Relaxed structures from a DFT study of CH3CH2CH2C adsorbed on Si-terminated ZrSi2(021) (axes c < a < b)

They can include metastable forms and reference structures, such as a clean host or a free molecule. Learned potentials proposed many of the starting structures, and made any amorphous part.

A slab (C4H7Si36Zr18), relaxed in rev-vdW-DF2 with the first 30 atoms held:
65
Lattice="9.9472 0 0 -3.7619 9.2084 0 0 0 27.5" pbc="T T F"
Si 2.498 0.55 6
Si 4.559 3.619 6
Si 6.621 6.689 6
Si 7.399 1.712 6.352
Si -0.487 4.781 6.352
Si 1.575 7.851 6.352
Zr 9.669 0.187 7.045
Zr 1.783 3.256 7.045
Zr 3.845 6.326 7.045
Zr 4.782 1.242 7.301
Zr 6.844 4.311 7.301
Zr -1.041 7.381 7.301
Si -0.833 2.787 7.993
Si 1.229 5.856 7.993
Si 3.291 8.926 7.993
Si 2.007 0.879 8.345
Si 4.068 3.949 8.345
Si 6.13 7.018 8.345
Si 5.917 2.707 9.291
Si -1.969 5.777 9.291
Si 0.093 8.846 9.291
Si 8.756 0.8 9.642
Si 0.871 3.869 9.642
Si 2.932 6.939 9.642
Zr 3.141 2.345 10.335
Zr 5.202 5.414 10.335
Zr -2.683 8.484 10.335
Zr 6.14 0.33 10.591
Zr 8.202 3.4 10.591
Zr 0.316 6.469 10.591
Si 0.507 1.881 11.28
Si 2.573 4.957 11.28
Si 4.651 8.011 11.308
Si 5.389 3.046 11.647
Si -0.415 9.207 11.641
Si 7.439 6.134 11.672
Si 7.214 1.82 12.587
Si -0.69 4.918 12.621
Si 1.407 7.98 12.593
Si 2.235 2.951 12.99
Si 4.307 5.979 12.988
Si -3.551 9.101 12.982
Zr 4.538 1.404 13.649
Zr 6.58 4.442 13.643
Zr -1.262 7.576 13.627
Zr -0.42 2.503 13.875
Zr 1.648 5.581 13.877
Zr 3.744 8.621 13.885
Si 1.812 1.054 14.519
Si 3.825 4.055 14.525
Si 5.99 7.105 14.483
Si 7.018 1.939 14.929
Si 1.209 8.114 14.937
Si -0.991 5.119 14.974
C -2.523 6.23 15.356
H 6.219 3.925 16.83
C -2.545 6.512 16.892
H -2.509 7.606 17.035
H 5.269 6.259 17.145
H -1.619 6.122 17.358
C 6.198 5.945 17.656
C 6.223 4.429 17.81
H 7.128 4.1 18.346
H 5.345 4.067 18.363
H 6.177 6.418 18.652

A slab (C4H7Si36Zr18), relaxed in rev-vdW-DF2 with the first 30 atoms held:
65
Lattice="9.9472 0 0 -3.7619 9.2084 0 0 0 27.5" pbc="T T F"
Si 2.498 0.55 6
Si 4.559 3.619 6
Si 6.621 6.689 6
Si 7.399 1.712 6.352
Si -0.487 4.781 6.352
Si 1.575 7.851 6.352
Zr 9.669 0.187 7.045
Zr 1.783 3.256 7.045
Zr 3.845 6.326 7.045
Zr 4.782 1.242 7.301
Zr 6.844 4.311 7.301
Zr -1.041 7.381 7.301
Si -0.833 2.787 7.993
Si 1.229 5.856 7.993
Si 3.291 8.926 7.993
Si 2.007 0.879 8.345
Si 4.068 3.949 8.345
Si 6.13 7.018 8.345
Si 5.917 2.707 9.291
Si -1.969 5.777 9.291
Si 0.093 8.846 9.291
Si 8.756 0.8 9.642
Si 0.871 3.869 9.642
Si 2.932 6.939 9.642
Zr 3.141 2.345 10.335
Zr 5.202 5.414 10.335
Zr -2.683 8.484 10.335
Zr 6.14 0.33 10.591
Zr 8.202 3.4 10.591
Zr 0.316 6.469 10.591
Si 0.508 1.881 11.281
Si 2.575 4.958 11.28
Si 4.65 8.013 11.308
Si 5.39 3.043 11.643
Si -0.418 9.207 11.645
Si -2.504 6.137 11.671
Si 7.214 1.82 12.594
Si -0.686 4.916 12.614
Si 1.404 7.981 12.592
Si 2.237 2.956 12.986
Si 4.306 5.985 12.983
Si -3.548 9.097 12.988
Zr 4.538 1.407 13.649
Zr 6.581 4.443 13.635
Zr -1.261 7.574 13.635
Zr -0.419 2.503 13.875
Zr 1.65 5.581 13.874
Zr 3.742 8.622 13.887
Si 1.818 1.067 14.518
Si 3.832 4.061 14.52
Si 5.99 7.113 14.492
Si 7.017 1.95 14.938
Si 1.209 8.116 14.936
Si -0.984 5.115 14.961
C 7.372 6.143 15.342
C 7.249 6.213 16.892
H -3.017 8.341 17.031
H -1.323 7.856 17.143
H 6.218 5.944 17.187
H -2.047 5.449 17.36
C -2.343 7.583 17.471
C -2.436 7.62 18.994
H 6.492 7.377 19.334
H -2.181 8.616 19.383
H -1.748 6.893 19.453

A slab (C4H7Si36Zr18), relaxed in rev-vdW-DF2 with the first 30 atoms held:
65
Lattice="9.9472 0 0 -3.7619 9.2084 0 0 0 27.5" pbc="T T F"
Si 2.498 0.55 6
Si 4.559 3.619 6
Si 6.621 6.689 6
Si 7.399 1.712 6.352
Si -0.487 4.781 6.352
Si 1.575 7.851 6.352
Zr 9.669 0.187 7.045
Zr 1.783 3.256 7.045
Zr 3.845 6.326 7.045
Zr 4.782 1.242 7.301
Zr 6.844 4.311 7.301
Zr -1.041 7.381 7.301
Si -0.833 2.787 7.993
Si 1.229 5.856 7.993
Si 3.291 8.926 7.993
Si 2.007 0.879 8.345
Si 4.068 3.949 8.345
Si 6.13 7.018 8.345
Si 5.917 2.707 9.291
Si -1.969 5.777 9.291
Si 0.093 8.846 9.291
Si 8.756 0.8 9.642
Si 0.871 3.869 9.642
Si 2.932 6.939 9.642
Zr 3.141 2.345 10.335
Zr 5.202 5.414 10.335
Zr -2.683 8.484 10.335
Zr 6.14 0.33 10.591
Zr 8.202 3.4 10.591
Zr 0.316 6.469 10.591
Si 0.508 1.88 11.28
Si 2.576 4.96 11.28
Si 4.651 8.012 11.311
Si 5.391 3.043 11.642
Si -0.419 9.206 11.646
Si -2.505 6.139 11.672
Si 7.215 1.819 12.594
Si -0.686 4.918 12.611
Si 1.403 7.981 12.593
Si 2.239 2.961 12.979
Si 4.306 5.985 12.984
Si -3.547 9.094 12.993
Zr 4.54 1.41 13.648
Zr 6.581 4.442 13.632
Zr -1.262 7.574 13.639
Zr -0.417 2.506 13.874
Zr 1.65 5.581 13.873
Zr 3.741 8.619 13.89
Si 1.825 1.076 14.507
Si 3.833 4.061 14.519
Si 5.994 7.108 14.508
Si 7.02 1.949 14.939
Si 1.208 8.115 14.937
Si -0.981 5.114 14.956
C 7.356 6.117 15.359
H -3.224 8.854 16.703
C 7.218 6.045 16.912
H 6.15 5.944 17.177
H -1.139 7.477 17.242
H 7.695 5.112 17.267
C -2.123 7.231 17.681
C -3.011 8.472 17.714
H 5.97 8.251 18.193
H 1.231 0.081 18.272
H -1.925 6.902 18.715

A slab (C4H7Si36Zr18), relaxed in rev-vdW-DF2 with the first 30 atoms held:
65
Lattice="9.9472 0 0 -3.7619 9.2084 0 0 0 27.5" pbc="T T F"
Si 2.498 0.55 6
Si 4.559 3.619 6
Si 6.621 6.689 6
Si 7.399 1.712 6.352
Si -0.487 4.781 6.352
Si 1.575 7.851 6.352
Zr 9.669 0.187 7.045
Zr 1.783 3.256 7.045
Zr 3.845 6.326 7.045
Zr 4.782 1.242 7.301
Zr 6.844 4.311 7.301
Zr -1.041 7.381 7.301
Si -0.833 2.787 7.993
Si 1.229 5.856 7.993
Si 3.291 8.926 7.993
Si 2.007 0.879 8.345
Si 4.068 3.949 8.345
Si 6.13 7.018 8.345
Si 5.917 2.707 9.291
Si -1.969 5.777 9.291
Si 0.093 8.846 9.291
Si 8.756 0.8 9.642
Si 0.871 3.869 9.642
Si 2.932 6.939 9.642
Zr 3.141 2.345 10.335
Zr 5.202 5.414 10.335
Zr -2.683 8.484 10.335
Zr 6.14 0.33 10.591
Zr 8.202 3.4 10.591
Zr 0.316 6.469 10.591
Si 0.508 1.88 11.28
Si 2.576 4.959 11.28
Si 4.651 8.012 11.31
Si 5.391 3.043 11.642
Si -0.419 9.206 11.646
Si -2.506 6.14 11.672
Si 7.215 1.819 12.594
Si -0.687 4.918 12.612
Si 1.402 7.981 12.593
Si 2.238 2.961 12.98
Si 4.304 5.985 12.983
Si -3.548 9.095 12.993
Zr 4.539 1.409 13.648
Zr 6.58 4.442 13.632
Zr -1.263 7.575 13.639
Zr -0.418 2.506 13.874
Zr 1.649 5.581 13.873
Zr 3.74 8.619 13.889
Si 1.824 1.075 14.509
Si 3.832 4.062 14.519
Si 5.992 7.107 14.503
Si 7.02 1.948 14.938
Si 1.208 8.115 14.937
Si -0.984 5.115 14.957
C 7.354 6.12 15.358
H -3.315 8.852 16.69
C 7.216 6.055 16.911
H 6.151 5.921 17.174
H -1.191 7.542 17.23
H 7.722 5.141 17.275
C -2.165 7.265 17.672
C -3.093 8.476 17.701
H 5.892 8.223 18.176
H 1.119 0.1 18.262
H -1.954 6.948 18.708
